Relaxed point defects in Sc5GeS5 (C2/m)

Each is one defect in a periodic cell, named by the atoms that it adds and removes. Nearby atoms may have rearranged, and its site needn't be the most stable one. Unless it was free, the lattice is the bulk crystal's, which may come from another functional.

One Sc vacancy (Ge6S30Sc29), relaxed in r2SCAN:
65
Lattice="11.7715 0 -0.0107 8.2259 7.8818 -7.0659 -8.2259 7.8818 7.0659" pbc="T T T"
Sc 8.258 7.882 -7.053
Ge 14.107 7.882 -7.065
S 17.614 7.882 -5.969
Sc 11.803 7.882 -5.72
S 9.443 7.882 -4.768
Sc 15.278 7.882 -4.671
Sc 9.403 5.308 -4.645
Sc 9.403 10.455 -4.645
S 13.06 7.882 -3.586
S 7.055 5.257 -3.533
S 7.055 10.506 -3.533
S 10.52 5.186 -2.36
Sc 4.737 5.256 -2.384
Sc 4.737 10.507 -2.384
S 10.52 10.578 -2.36
S 4.667 2.628 -2.35
S 4.667 7.882 -2.34
S 4.667 13.135 -2.35
Sc 8.236 5.323 -1.262
Sc 2.268 7.882 -1.291
Sc 8.236 10.44 -1.262
Sc 2.317 2.62 -1.244
Sc 2.317 13.143 -1.244
S 8.277 2.627 -1.115
S 2.404 5.247 -1.127
S 8.193 7.882 -1.056
S 2.404 10.516 -1.127
S 8.277 13.137 -1.115
Sc 11.753 5.278 -0.054
Ge 11.71 7.882 -0.102
Sc 11.753 10.486 -0.054
Ge 0.012 2.631 0.005
Sc 5.894 2.625 -0.001
Ge 5.889 5.248 0.001
Sc 5.881 7.882 0.017
Ge 5.889 10.516 0.001
Ge 0.012 13.133 0.005
Sc 5.894 13.139 -0.001
S 3.495 2.63 1.12
S 9.374 5.251 1.118
S 3.465 7.882 1.105
S 9.374 10.512 1.118
S 3.495 13.134 1.12
Sc 9.472 2.627 1.234
Sc 3.568 5.255 1.242
Sc 9.455 7.882 1.207
Sc 3.568 10.509 1.242
Sc 9.472 13.136 1.234
S 7.133 2.637 2.344
S 1.229 5.249 2.334
Sc 1.132 7.882 2.338
S 1.229 10.514 2.334
S 7.133 13.126 2.344
Sc 7.045 5.256 2.385
S 7.111 7.882 2.371
Sc 7.045 10.507 2.385
S 4.722 5.265 3.524
S -1.175 7.882 3.528
S 4.722 10.499 3.524
Sc 2.375 5.24 4.671
Sc -3.487 7.882 4.682
S 2.292 7.882 4.683
Sc 2.375 10.524 4.671
Sc -0.03 7.882 5.809
S -5.802 7.882 5.954

One S vacancy (Ge6S29Sc30), relaxed in r2SCAN:
65
Lattice="11.7715 0 -0.0107 8.2259 7.8818 -7.0659 -8.2259 7.8818 7.0659" pbc="T T T"
S 17.601 7.919 -5.953
Sc 11.815 7.858 -5.839
Sc 9.399 5.267 -4.678
S 15.326 5.266 -4.723
S 9.458 7.922 -4.711
Sc 15.265 7.884 -4.698
S 7.056 5.312 -3.536
S 12.942 7.902 -3.541
Sc 4.713 5.267 -2.394
S 10.557 5.266 -2.359
S 4.654 7.922 -2.361
Sc 10.618 7.884 -2.384
S 10.469 10.509 -2.352
S 4.654 13.096 -2.361
Sc 4.422 10.509 -2.256
Sc 2.32 2.627 -1.277
S 8.246 2.627 -1.283
Sc 8.195 5.286 -1.273
Sc 2.296 7.858 -1.232
Sc 2.296 13.16 -1.232
S 2.399 5.253 -1.132
S 8.282 7.919 -1.129
S 2.293 10.509 -1.076
S 8.282 13.1 -1.129
Sc 8.321 10.509 -0.951
Sc 5.891 2.627 -0.084
Ge 5.881 10.509 -0.058
Sc 0.006 0.007 -0.001
Sc 0.006 5.248 -0.001
Ge 5.894 5.261 -0.018
Ge -0.008 7.876 0.013
Sc 5.88 7.888 -0.004
Ge -0.008 13.142 0.013
Sc 5.88 13.13 -0.004
Ge 0.005 2.627 0.053
Sc -0.005 10.509 0.079
Sc 9.336 2.627 0.935
S 3.593 2.627 1.07
S 9.375 5.218 1.113
S 3.487 7.883 1.127
S 3.487 13.135 1.127
Sc 3.59 5.279 1.227
Sc 9.462 7.85 1.257
Sc 3.566 10.509 1.271
S 9.411 10.509 1.267
Sc 9.462 13.168 1.257
Sc 1.464 2.627 2.25
S 7.189 2.627 2.336
S 7.1 7.87 2.343
S 1.232 5.214 2.355
Sc 7.039 5.253 2.368
Sc 1.173 7.869 2.388
S 1.214 10.509 2.371
Sc 7.009 10.509 2.402
S 4.716 5.234 3.525
S -1.17 7.825 3.53
S 4.716 10.509 3.525
Sc 2.423 10.509 4.648
Sc 2.392 5.253 4.682
Sc -3.513 7.869 4.672
S 2.331 7.87 4.707
S -3.554 10.509 4.69
Sc -0.031 7.85 5.793
S -5.827 7.883 5.934
Ge -2.332 7.876 7.048
